Relaxed structures from a DFT study of an adlayer of NH on Si-terminated C54-TiSi2(111)

They can include metastable forms and reference structures, such as a clean host or a free molecule. Learned potentials proposed many of the starting structures, and made any amorphous part.

A slab (H15N15Si48Ti24), relaxed in rev-vdW-DF2 with the first 30 atoms held:
102
Lattice="11.8869 0 0 -3.2621 11.4608 0 0 0 22.5" pbc="T T F"
Si 0.07 2.651 6
Si 6.014 2.651 6
Si 2.945 6.471 6
Si 8.889 6.471 6
Si -0.123 10.292 6
Si 5.82 10.292 6
Si 3.042 1.896 6.934
Si 8.986 1.896 6.934
Si -0.026 5.716 6.934
Si 5.917 5.716 6.934
Si 2.849 9.536 6.934
Si 8.792 9.536 6.934
Ti 5.072 0.384 7.256
Ti 11.016 0.384 7.256
Ti 2.004 4.204 7.256
Ti 7.947 4.204 7.256
Ti -1.065 8.024 7.256
Ti 4.879 8.024 7.256
Ti -0.968 3.448 8.19
Ti 4.975 3.448 8.19
Ti 1.907 7.269 8.19
Ti 7.85 7.269 8.19
Ti -1.162 11.089 8.19
Ti 4.782 11.089 8.19
Si 1.062 1.936 8.512
Si 7.005 1.936 8.512
Si 3.937 5.757 8.512
Si 9.88 5.757 8.512
Si 0.868 9.577 8.512
Si 6.812 9.577 8.512
Si 4.039 1.2 9.412
Si 9.961 1.153 9.45
Si 0.933 5.002 9.44
Si 6.878 5 9.389
Si -2.105 8.843 9.433
Si 3.814 8.782 9.429
Si 8.824 3.392 9.719
Si 2.933 3.465 9.654
Si -0.162 7.225 9.711
Si 5.824 7.277 9.687
Si 2.687 11.061 9.778
Si 8.696 11.108 9.76
Si -0.053 2.638 10.6
Si 2.796 6.385 10.647
Si 8.691 6.507 10.553
Si 5.691 10.223 10.642
Si 5.91 2.659 10.653
Si -0.259 10.379 10.702
Ti 2.027 1.237 10.918
Ti -1.149 4.921 10.919
Ti 1.775 8.733 10.905
Ti 7.943 1.053 10.968
Ti 4.892 4.947 10.956
Ti 7.788 8.854 11.038
Ti 1.877 4.011 11.871
Ti 7.726 4.355 11.877
Ti 4.724 7.669 11.922
Ti -1.103 8.09 11.936
Ti 4.791 0.707 11.974
Ti 10.853 0.194 12.071
Si 9.701 2.623 12.341
Si 3.646 10.251 12.263
N 3.11 2.176 12.522
N 6.096 5.81 12.534
N -2.707 9.526 12.632
Si 0.093 5.837 12.803
Si 9.477 5.926 12.845
Si 7.365 7.023 12.77
N 0.863 8.271 12.811
Si -1.768 11.021 12.77
Si 4.434 3.329 12.891
Si 0.885 9.968 13.048
Si 7.257 1.893 13.116
Si 0.104 2.453 13.096
Si 3.385 5.86 13.292
H 2.75 1.774 13.405
N 4.658 9.245 13.409
Si 6.42 9.386 13.384
H 5.782 5.463 13.458
H 1.388 7.727 13.506
N 2.376 10.701 13.53
N 5.567 2.117 13.632
N 8.363 3.179 13.633
N 1.631 5.516 13.625
H 8.884 9.199 13.566
N 0.513 0.779 13.659
N -1.129 6.592 13.887
N -0.423 10.712 13.882
N 6.829 10.96 13.883
H 9.275 0.035 14.199
N 4.083 4.453 14.194
N 7.1 7.996 14.224
H 4.194 8.966 14.277
H 2.644 11.119 14.43
H -0.049 0.433 14.459
H 1.521 4.951 14.476
H 5.3 1.829 14.581
H 8.567 3.576 14.556
H -1.125 7.017 14.82
H -0.53 10.736 14.898
H 4.206 4.365 15.207
H 7.118 7.774 15.223

A slab (H15N15Si48Ti24), relaxed in rev-vdW-DF2 with the first 30 atoms held:
102
Lattice="11.8869 0 0 -3.2621 11.4608 0 0 0 22.5" pbc="T T F"
Si 0.07 2.651 6
Si 6.014 2.651 6
Si 2.945 6.471 6
Si 8.889 6.471 6
Si -0.123 10.292 6
Si 5.82 10.292 6
Si 3.042 1.896 6.934
Si 8.986 1.896 6.934
Si -0.026 5.716 6.934
Si 5.917 5.716 6.934
Si 2.849 9.536 6.934
Si 8.792 9.536 6.934
Ti 5.072 0.384 7.256
Ti 11.016 0.384 7.256
Ti 2.004 4.204 7.256
Ti 7.947 4.204 7.256
Ti -1.065 8.024 7.256
Ti 4.879 8.024 7.256
Ti -0.968 3.448 8.19
Ti 4.975 3.448 8.19
Ti 1.907 7.269 8.19
Ti 7.85 7.269 8.19
Ti -1.162 11.089 8.19
Ti 4.782 11.089 8.19
Si 1.062 1.936 8.512
Si 7.005 1.936 8.512
Si 3.937 5.757 8.512
Si 9.88 5.757 8.512
Si 0.868 9.577 8.512
Si 6.812 9.577 8.512
Si 4.035 1.205 9.405
Si 9.962 1.17 9.442
Si 0.931 5.019 9.426
Si 6.887 4.985 9.391
Si 3.805 8.784 9.431
Si -2.14 8.861 9.411
Si 8.854 3.407 9.725
Si 2.94 3.48 9.665
Si 5.81 7.249 9.681
Si 8.691 11.127 9.722
Si -0.193 7.256 9.794
Si 2.678 11.06 9.755
Si -0.023 2.65 10.601
Si 2.837 6.375 10.645
Si 8.716 6.515 10.567
Si 5.67 10.246 10.641
Si 5.922 2.66 10.675
Si -0.242 10.314 10.66
Ti 2.063 1.221 10.939
Ti -1.097 4.935 10.936
Ti 1.798 8.687 10.918
Ti 7.931 1.052 10.951
Ti 4.922 4.942 10.978
Ti 7.693 8.834 10.952
Ti 4.824 0.646 11.943
Ti 1.877 4.068 11.883
Ti 7.807 4.358 11.887
Ti -1.498 8.296 11.925
Ti 10.899 0.191 12.044
Ti 4.831 7.634 11.973
Si 9.746 2.604 12.312
Si 3.588 10.312 12.258
N 6.205 5.799 12.539
N 8.871 9.716 12.48
N 3.144 2.155 12.553
Si 0.565 6.457 12.74
Si -1.781 10.992 12.699
Si 7.476 7.033 12.773
Si 4.505 3.267 12.893
Si 9.638 5.983 12.892
Si 0.914 9.681 13.014
Si 7.309 1.86 13.109
Si 0.17 2.386 13.069
N 1.437 8.027 13.12
H 2.758 1.802 13.446
Si 3.547 5.745 13.375
N 4.562 9.289 13.418
Si 6.331 9.423 13.364
H 8.656 9.375 13.437
H 5.914 5.429 13.463
N 2.205 10.71 13.538
N 5.624 2.031 13.613
N 8.413 3.15 13.619
N 1.783 5.431 13.592
H 2.361 7.859 13.55
N 0.635 0.738 13.723
N -0.907 6.837 13.717
N -0.671 9.947 13.665
N 6.8 10.984 13.849
H 9.252 0.088 14.133
N 4.254 4.357 14.244
N 7.059 8.046 14.177
H 4.122 9.051 14.311
H 1.493 4.914 14.427
H 0.067 0.402 14.521
H 8.626 3.561 14.533
H 2.427 11.069 14.476
H 5.354 1.752 14.564
H -0.892 7.3 14.637
H -0.91 9.683 14.626
H 7.159 7.876 15.183
H 4.372 4.234 15.252

A slab (H15N15Si48Ti24), relaxed in rev-vdW-DF2 with the first 30 atoms held:
102
Lattice="11.8869 0 0 -3.2621 11.4608 0 0 0 22.5" pbc="T T F"
Si 0.07 2.651 6
Si 6.014 2.651 6
Si 2.945 6.471 6
Si 8.889 6.471 6
Si -0.123 10.292 6
Si 5.82 10.292 6
Si 3.042 1.896 6.934
Si 8.986 1.896 6.934
Si -0.026 5.716 6.934
Si 5.917 5.716 6.934
Si 2.849 9.536 6.934
Si 8.792 9.536 6.934
Ti 5.072 0.384 7.256
Ti 11.016 0.384 7.256
Ti 2.004 4.204 7.256
Ti 7.947 4.204 7.256
Ti -1.065 8.024 7.256
Ti 4.879 8.024 7.256
Ti -0.968 3.448 8.19
Ti 4.975 3.448 8.19
Ti 1.907 7.269 8.19
Ti 7.85 7.269 8.19
Ti -1.162 11.089 8.19
Ti 4.782 11.089 8.19
Si 1.062 1.936 8.512
Si 7.005 1.936 8.512
Si 3.937 5.757 8.512
Si 9.88 5.757 8.512
Si 0.868 9.577 8.512
Si 6.812 9.577 8.512
Si 9.914 1.149 9.441
Si 4.021 1.237 9.4
Si 6.888 4.973 9.42
Si -2.11 8.855 9.416
Si 0.922 5.033 9.45
Si 3.81 8.79 9.465
Si 2.916 3.502 9.741
Si 5.81 7.273 9.706
Si 2.701 11.035 9.685
Si -3.155 11.134 9.743
Si 8.853 3.403 9.795
Si -0.175 7.245 9.757
Si -0.058 2.531 10.512
Si 8.692 6.468 10.531
Si 5.895 2.67 10.636
Si 2.817 6.444 10.627
Si -0.225 10.377 10.582
Si 5.725 10.294 10.683
Ti -1.102 4.857 10.941
Ti 7.87 1.058 10.963
Ti 4.891 4.987 10.974
Ti 1.741 8.739 11.009
Ti 7.756 8.837 10.996
Ti 2.111 1.327 11.061
Ti 4.883 0.47 11.8
Ti 1.614 4.2 11.91
Ti -1.187 8.318 11.921
Ti 7.731 4.323 12.007
Ti 4.753 7.712 11.978
Ti 10.98 0.256 12.067
Si 10.089 2.726 12.32
Si 3.623 10.317 12.35
N 8.991 9.592 12.517
Si -1.624 10.827 12.465
N 6.153 5.842 12.561
N 3.673 1.831 12.75
N -0.349 3.921 12.815
Si 9.601 6.121 12.798
Si 7.416 7.067 12.813
Si 4.615 3.308 12.953
Si 7.565 1.996 13.195
Si 0.563 2.187 13.181
Si 3.478 5.854 13.248
Si 0.79 7.154 13.225
Si 6.448 9.467 13.382
Si 1.163 9.666 13.369
H 5.838 5.506 13.486
N 1.685 5.664 13.511
H 8.804 9.347 13.502
N 4.684 9.37 13.479
H 3.279 1.502 13.645
N 8.888 3.133 13.611
N -0.547 10.057 13.647
N 2.336 10.934 13.617
H -0.475 4.396 13.722
N -0.964 6.911 13.732
N 6.214 2.979 13.751
N 7.034 11.013 13.83
N 3.979 4.414 14.169
N 7.09 8.066 14.231
H 5.824 0.042 14.445
H 9.665 0.144 14.379
H 1.488 5.182 14.398
H 4.264 9.091 14.37
H 9.089 3.618 14.492
N 1.303 8.307 14.481
H -1.138 7.354 14.644
H -0.898 9.838 14.587
H 6.301 3.438 14.663
H 2.201 8.118 14.929
H 3.922 4.288 15.186
H 7.214 7.908 15.234

A slab (H15N15Si48Ti24), relaxed in rev-vdW-DF2 with the first 30 atoms held:
102
Lattice="11.8869 0 0 -3.2621 11.4608 0 0 0 22.5" pbc="T T F"
Si 0.07 2.651 6
Si 6.014 2.651 6
Si 2.945 6.471 6
Si 8.889 6.471 6
Si -0.123 10.292 6
Si 5.82 10.292 6
Si 3.042 1.896 6.934
Si 8.986 1.896 6.934
Si -0.026 5.716 6.934
Si 5.917 5.716 6.934
Si 2.849 9.536 6.934
Si 8.792 9.536 6.934
Ti 5.072 0.384 7.256
Ti 11.016 0.384 7.256
Ti 2.004 4.204 7.256
Ti 7.947 4.204 7.256
Ti -1.065 8.024 7.256
Ti 4.879 8.024 7.256
Ti -0.968 3.448 8.19
Ti 4.975 3.448 8.19
Ti 1.907 7.269 8.19
Ti 7.85 7.269 8.19
Ti -1.162 11.089 8.19
Ti 4.782 11.089 8.19
Si 1.062 1.936 8.512
Si 7.005 1.936 8.512
Si 3.937 5.757 8.512
Si 9.88 5.757 8.512
Si 0.868 9.577 8.512
Si 6.812 9.577 8.512
Si 4.025 1.202 9.426
Si 9.933 1.188 9.408
Si 6.878 5.006 9.419
Si -2.109 8.844 9.422
Si 3.831 8.793 9.428
Si 0.875 4.976 9.461
Si 5.809 7.252 9.646
Si 8.823 3.418 9.727
Si 2.956 3.47 9.741
Si 8.678 11.089 9.694
Si -0.17 7.238 9.823
Si 2.686 11.05 9.769
Si 2.71 6.353 10.436
Si -0.016 2.68 10.615
Si 8.708 6.513 10.585
Si -0.198 10.328 10.647
Si 5.659 10.264 10.636
Si 5.91 2.693 10.656
Ti 1.815 8.726 10.911
Ti 7.911 1.082 10.962
Ti 1.972 1.156 10.958
Ti -1.19 4.897 10.95
Ti 4.899 5.065 11.025
Ti 7.721 8.823 10.959
Ti 4.817 0.602 11.943
Ti 7.801 4.405 11.917
Ti 4.931 7.877 11.887
Ti 10.82 0.157 11.991
Ti -1.334 8.228 11.973
Ti 1.937 4.002 12.12
Si 9.736 2.602 12.261
Si 3.6 10.292 12.336
N 3.134 1.98 12.508
Si 4.505 3.126 12.546
N 8.908 9.695 12.458
N 6.084 5.932 12.589
Si 2.754 6.959 12.616
Si -1.702 10.902 12.811
Si 7.477 7.028 12.854
Si 7.268 1.932 13.12
Si 9.641 6.022 13.056
Si 0.357 1.836 13.216
Si 1.036 9.225 13.332
N 1.593 5.813 13.363
H 8.697 9.312 13.4
H 2.857 1.695 13.464
H 5.67 5.64 13.487
N 4.657 9.395 13.53
Si 6.409 9.431 13.462
N 2.153 10.609 13.517
N 8.439 3.166 13.628
N -0.644 9.731 13.6
N 5.573 2.152 13.65
N 0.862 3.377 13.726
Si 0.123 6.822 13.739
N 6.915 11.021 13.803
N 1.178 0.571 14.114
H 0.178 4.037 14.109
H 9.447 0.136 14.236
H 1.944 5.402 14.243
N 7.111 8.057 14.272
H 4.191 9.009 14.354
H 2.356 11.046 14.433
H 8.676 3.568 14.541
N -1.141 5.853 14.473
H 5.276 1.976 14.616
H -0.919 9.483 14.56
N 0.936 8.083 14.723
H 1.161 0.411 15.126
H 1.774 7.809 15.244
H 7.405 7.956 15.247
H -1.251 5.428 15.397

A slab (H18N18Si48Ti24), relaxed in rev-vdW-DF2 with the first 30 atoms held:
108
Lattice="11.8869 0 0 -3.2621 11.4608 0 0 0 22.5" pbc="T T F"
Si 0.07 2.651 6
Si 6.014 2.651 6
Si 2.945 6.471 6
Si 8.889 6.471 6
Si -0.123 10.292 6
Si 5.82 10.292 6
Si 3.042 1.896 6.934
Si 8.986 1.896 6.934
Si -0.026 5.716 6.934
Si 5.917 5.716 6.934
Si 2.849 9.536 6.934
Si 8.792 9.536 6.934
Ti 5.072 0.384 7.256
Ti 11.016 0.384 7.256
Ti 2.004 4.204 7.256
Ti 7.947 4.204 7.256
Ti -1.065 8.024 7.256
Ti 4.879 8.024 7.256
Ti -0.968 3.448 8.19
Ti 4.975 3.448 8.19
Ti 1.907 7.269 8.19
Ti 7.85 7.269 8.19
Ti -1.162 11.089 8.19
Ti 4.782 11.089 8.19
Si 1.062 1.936 8.512
Si 7.005 1.936 8.512
Si 3.937 5.757 8.512
Si 9.88 5.757 8.512
Si 0.868 9.577 8.512
Si 6.812 9.577 8.512
Si 4.047 1.206 9.405
Si 6.9 5.016 9.396
Si -2.097 8.844 9.383
Si 9.971 1.154 9.475
Si 0.935 4.977 9.495
Si 3.799 8.802 9.453
Si 8.802 3.366 9.744
Si 2.942 3.466 9.678
Si 5.809 7.274 9.683
Si 8.7 11.085 9.682
Si -0.182 7.208 9.754
Si 2.702 11.038 9.815
Si -0.048 2.633 10.629
Si 2.822 6.451 10.631
Si 8.796 6.537 10.613
Si 5.71 10.245 10.62
Si -0.206 10.343 10.613
Si 5.885 2.676 10.667
Ti 7.908 1.034 10.886
Ti 2.014 1.181 10.897
Ti -1.2 4.848 10.885
Ti 1.73 8.696 10.929
Ti 7.777 8.802 10.923
Ti 4.898 4.995 10.953
Ti 4.771 0.683 11.926
Ti 7.777 4.503 11.921
Ti -1.189 8.277 11.904
Ti 11.114 0.054 12.034
Ti 1.905 3.95 11.959
Ti 4.785 7.772 11.965
N 9.075 9.643 12.405
N 3.164 2.125 12.478
N 6.125 5.957 12.492
Si 3.735 10.544 12.5
Si -1.552 10.897 12.696
Si 4.457 3.333 12.831
Si 7.436 7.138 12.817
Si 7.128 2.133 12.982
N 7.877 0.59 13.074
Si 0.544 2.071 13.129
Si 9.913 3.348 13.055
Si 1.037 7.149 13.061
Si -1.597 5.76 13.215
Si 3.531 5.829 13.205
N 10.622 1.766 13.337
H 8.825 9.281 13.347
Si 1.262 9.574 13.26
Si 6.499 9.6 13.28
H 2.888 1.736 13.399
N 1.722 5.554 13.398
H 5.858 5.556 13.411
N 4.719 9.361 13.432
H 8.811 0.46 13.477
N 8.568 5.985 13.528
N 5.533 2.136 13.613
N -0.415 9.941 13.636
N 2.319 10.899 13.578
N 8.201 3.267 13.699
N -0.678 7.141 13.688
N 0.95 0.498 13.902
N 4.12 4.43 14.156
N 7.141 8.213 14.177
H 10.448 1.442 14.3
H 1.495 5.213 14.342
N 10.507 4.417 14.366
N 1.573 8.241 14.389
H 4.384 9.144 14.375
H -0.39 4.222 14.547
H 8.328 5.732 14.496
H 2.581 8.128 14.541
H 2.507 11.33 14.492
H 5.347 1.898 14.592
H 8.133 3.654 14.646
H -0.699 7.553 14.629
H -0.688 9.747 14.608
H 0.707 0.262 14.874
H 4.112 4.308 15.173
H 7.215 8.072 15.186

A slab (H18N18Si48Ti24), relaxed in rev-vdW-DF2 with the first 30 atoms held:
108
Lattice="11.8869 0 0 -3.2621 11.4608 0 0 0 22.5" pbc="T T F"
Si 0.07 2.651 6
Si 6.014 2.651 6
Si 2.945 6.471 6
Si 8.889 6.471 6
Si -0.123 10.292 6
Si 5.82 10.292 6
Si 3.042 1.896 6.934
Si 8.986 1.896 6.934
Si -0.026 5.716 6.934
Si 5.917 5.716 6.934
Si 2.849 9.536 6.934
Si 8.792 9.536 6.934
Ti 5.072 0.384 7.256
Ti 11.016 0.384 7.256
Ti 2.004 4.204 7.256
Ti 7.947 4.204 7.256
Ti -1.065 8.024 7.256
Ti 4.879 8.024 7.256
Ti -0.968 3.448 8.19
Ti 4.975 3.448 8.19
Ti 1.907 7.269 8.19
Ti 7.85 7.269 8.19
Ti -1.162 11.089 8.19
Ti 4.782 11.089 8.19
Si 1.062 1.936 8.512
Si 7.005 1.936 8.512
Si 3.937 5.757 8.512
Si 9.88 5.757 8.512
Si 0.868 9.577 8.512
Si 6.812 9.577 8.512
Si 4.044 1.193 9.416
Si 6.897 5.014 9.395
Si -2.108 8.853 9.368
Si 9.981 1.167 9.467
Si 0.949 4.975 9.494
Si 3.789 8.805 9.478
Si 8.814 3.382 9.749
Si 2.944 3.464 9.688
Si -0.157 7.19 9.701
Si 5.817 7.282 9.684
Si 8.694 11.087 9.694
Si 2.705 11.036 9.839
Si -0.041 2.666 10.636
Si 2.828 6.469 10.633
Si 8.754 6.524 10.588
Si -0.231 10.327 10.616
Si 5.728 10.255 10.605
Si 5.881 2.663 10.677
Ti 7.926 1.05 10.881
Ti 1.994 1.173 10.896
Ti -1.188 4.894 10.9
Ti 4.899 4.995 10.947
Ti 1.685 8.705 10.976
Ti 7.802 8.819 10.954
Ti -1.243 8.108 11.77
Ti 7.772 4.514 11.921
Ti 4.768 0.652 11.967
Ti 1.925 3.972 11.979
Ti 4.81 7.768 11.961
Ti 11.182 0.053 12.081
N 3.151 2.092 12.464
N 6.115 5.955 12.498
N -2.677 9.569 12.48
Si 3.844 10.584 12.489
Si 4.439 3.317 12.796
Si 7.429 7.137 12.828
Si -1.503 10.887 12.756
Si 7.133 2.159 12.984
N 7.943 0.644 13.059
Si 0.529 2.102 13.131
Si 9.906 3.405 13.054
Si 1.009 7.269 13.12
Si -1.591 5.842 13.247
Si 3.469 5.889 13.183
N 10.608 1.824 13.338
Si 6.545 9.584 13.316
H 8.888 0.554 13.446
H 2.885 1.719 13.394
N 1.658 5.635 13.391
H 5.826 5.563 13.413
H 8.925 9.217 13.414
N 4.763 9.358 13.404
Si 1.314 9.655 13.355
N 8.566 5.987 13.531
N 5.531 2.157 13.62
N 2.472 10.915 13.563
N 8.198 3.301 13.709
N -0.741 7.286 13.715
N -0.196 10.43 13.823
N 0.829 0.484 13.86
N 3.996 4.422 14.09
N 7.146 8.185 14.212
H 10.439 1.516 14.308
H 1.461 5.27 14.333
H 4.312 9.06 14.278
N 10.542 4.478 14.354
N 1.653 8.303 14.418
H -0.356 4.257 14.511
H 8.32 5.734 14.498
H 2.691 11.379 14.452
H 5.349 1.94 14.606
H -0.903 7.845 14.56
H 8.112 3.694 14.652
H 0.525 0.238 14.813
H -0.308 10.736 14.795
H 3.914 4.271 15.102
H 7.188 8.024 15.22
H 1.278 8.225 15.371

A slab (H18N18Si48Ti24), relaxed in rev-vdW-DF2 with the first 30 atoms held:
108
Lattice="11.8869 0 0 -3.2621 11.4608 0 0 0 22.5" pbc="T T F"
Si 0.07 2.651 6
Si 6.014 2.651 6
Si 2.945 6.471 6
Si 8.889 6.471 6
Si -0.123 10.292 6
Si 5.82 10.292 6
Si 3.042 1.896 6.934
Si 8.986 1.896 6.934
Si -0.026 5.716 6.934
Si 5.917 5.716 6.934
Si 2.849 9.536 6.934
Si 8.792 9.536 6.934
Ti 5.072 0.384 7.256
Ti 11.016 0.384 7.256
Ti 2.004 4.204 7.256
Ti 7.947 4.204 7.256
Ti -1.065 8.024 7.256
Ti 4.879 8.024 7.256
Ti -0.968 3.448 8.19
Ti 4.975 3.448 8.19
Ti 1.907 7.269 8.19
Ti 7.85 7.269 8.19
Ti -1.162 11.089 8.19
Ti 4.782 11.089 8.19
Si 1.062 1.936 8.512
Si 7.005 1.936 8.512
Si 3.937 5.757 8.512
Si 9.88 5.757 8.512
Si 0.868 9.577 8.512
Si 6.812 9.577 8.512
Si 4.021 1.221 9.346
Si 6.886 5.008 9.413
Si -2.115 8.859 9.358
Si 9.977 1.169 9.509
Si 0.965 4.978 9.504
Si 3.817 8.807 9.506
Si 2.944 3.458 9.716
Si -0.148 7.215 9.72
Si 5.817 7.278 9.742
Si 2.721 11.024 9.676
Si 8.702 11.096 9.665
Si 8.846 3.387 9.765
Si 8.753 6.491 10.556
Si 5.727 10.284 10.621
Si -0.028 2.629 10.694
Si 5.915 2.679 10.691
Si 2.864 6.555 10.68
Si -0.299 10.269 10.655
Ti 2.031 1.144 10.884
Ti -1.143 4.901 10.936
Ti 7.779 8.809 10.899
Ti 7.883 1.065 10.952
Ti 4.848 4.961 11.005
Ti 1.737 8.792 11.077
Ti 4.844 0.463 11.697
Ti -1.367 8.11 11.755
Ti 7.911 4.491 11.934
Ti 11.051 0.077 11.967
Ti 1.989 3.764 12.058
Ti 4.985 7.742 12.193
N 3.375 1.837 12.451
N 6.173 5.779 12.455
N 9.037 9.583 12.504
Si 7.448 7.046 12.671
Si 0.78 7.107 12.719
Si -1.661 10.89 12.678
Si 3.676 10.861 12.662
Si 4.481 3.18 12.851
Si 10.2 3.337 13.023
Si 7.221 2.293 13.107
N 7.932 0.751 13.225
Si 3.352 5.604 13.249
Si 6.406 9.764 13.182
N 1.559 5.634 13.27
Si -1.61 5.864 13.301
N 4.607 9.546 13.334
Si 1.031 9.981 13.272
H 3.09 1.482 13.387
N 10.827 1.714 13.404
Si 0.799 1.755 13.37
H 5.923 5.477 13.412
H 8.779 9.256 13.449
N 1.71 8.42 13.452
N 8.566 6.07 13.613
H 8.842 0.588 13.663
N 8.486 3.317 13.678
N -0.732 7.308 13.715
N 2.237 11.143 13.715
N 5.759 2.624 13.939
N 4.049 6.978 13.934
H 2.623 8.148 13.879
N 6.749 8.151 13.876
N -0.518 10.395 13.938
N 3.464 4.047 14.026
H 1.233 5.356 14.205
H 10.518 1.399 14.333
N -1.195 4.481 14.319
H 4.305 9.234 14.264
H 5.509 0.376 14.47
H 8.485 3.775 14.593
H 8.263 5.857 14.572
H -0.728 7.884 14.565
H -0.248 4.381 14.68
H 4.55 6.914 14.823
H 5.755 3 14.89
H 3.08 3.713 14.919
H 6.514 7.912 14.851
H -0.612 10.796 14.874

A slab (H18N18Si48Ti24), relaxed in rev-vdW-DF2 with the first 30 atoms held:
108
Lattice="11.8869 0 0 -3.2621 11.4608 0 0 0 22.5" pbc="T T F"
Si 0.07 2.651 6
Si 6.014 2.651 6
Si 2.945 6.471 6
Si 8.889 6.471 6
Si -0.123 10.292 6
Si 5.82 10.292 6
Si 3.042 1.896 6.934
Si 8.986 1.896 6.934
Si -0.026 5.716 6.934
Si 5.917 5.716 6.934
Si 2.849 9.536 6.934
Si 8.792 9.536 6.934
Ti 5.072 0.384 7.256
Ti 11.016 0.384 7.256
Ti 2.004 4.204 7.256
Ti 7.947 4.204 7.256
Ti -1.065 8.024 7.256
Ti 4.879 8.024 7.256
Ti -0.968 3.448 8.19
Ti 4.975 3.448 8.19
Ti 1.907 7.269 8.19
Ti 7.85 7.269 8.19
Ti -1.162 11.089 8.19
Ti 4.782 11.089 8.19
Si 1.062 1.936 8.512
Si 7.005 1.936 8.512
Si 3.937 5.757 8.512
Si 9.88 5.757 8.512
Si 0.868 9.577 8.512
Si 6.812 9.577 8.512
Si 4.024 1.184 9.394
Si 6.9 5.044 9.368
Si -2.105 8.828 9.402
Si 9.943 1.149 9.479
Si 0.932 4.979 9.495
Si 3.838 8.811 9.479
Si 2.945 3.435 9.674
Si 8.842 3.388 9.691
Si 5.819 7.279 9.697
Si 8.691 11.093 9.678
Si -0.17 7.214 9.798
Si 2.696 11.035 9.771
Si -0.066 2.606 10.626
Si 5.866 2.694 10.584
Si 2.839 6.452 10.611
Si -0.25 10.318 10.647
Si 5.698 10.291 10.63
Si 8.774 6.466 10.673
Ti 7.84 1.098 10.94
Ti 2.011 1.154 10.95
Ti 4.897 4.993 10.928
Ti 1.781 8.707 10.92
Ti 7.764 8.79 10.922
Ti -1.142 4.852 10.98
Ti 7.69 4.284 11.753
Ti 10.916 0.135 11.946
Ti 4.911 0.699 11.924
Ti -1.302 8.317 11.925
Ti 1.987 3.911 11.951
Ti 4.994 7.724 12.062
N 3.251 2.103 12.476
N 6.252 5.746 12.476
Si 0.937 6.897 12.549
N 8.914 9.735 12.491
Si 9.823 3.102 12.673
Si 4.535 3.323 12.798
Si 7.423 7.052 12.786
Si -1.698 10.966 12.834
Si 1.022 9.838 13.011
Si 10.096 6.015 13.127
Si 6.26 9.751 13.131
Si 3.769 11.077 13.086
Si 0.644 1.99 13.232
Si 3.613 5.796 13.227
N 1.791 8.315 13.204
Si 7.397 2.044 13.311
N -1.1 4.461 13.311
N 1.803 5.563 13.34
N 4.451 9.487 13.348
H 2.975 1.724 13.401
N 10.728 1.745 13.383
H 5.97 5.393 13.411
H 8.635 9.359 13.416
N 5.677 2.231 13.576
N -0.521 7.087 13.6
H 2.743 8.205 13.562
N -0.589 9.799 13.601
N 8.353 3.433 13.708
H -0.175 4.286 13.719
N 2.057 10.998 13.74
N 8.633 6.422 13.918
N 6.543 8.14 13.885
N 1.225 0.589 14.172
N 4.143 4.38 14.15
H 10.436 1.465 14.325
H 1.497 5.357 14.298
H 4.29 9.172 14.318
N 7.646 0.677 14.405
H 5.402 1.988 14.537
H 8.4 4.027 14.544
H -0.379 7.518 14.519
H 8.634 0.471 14.584
H -0.788 9.534 14.572
H 1.977 11.391 14.683
H 6.222 7.905 14.836
H 8.618 6.782 14.875
H 1.278 0.482 15.188
H 4.224 4.256 15.162
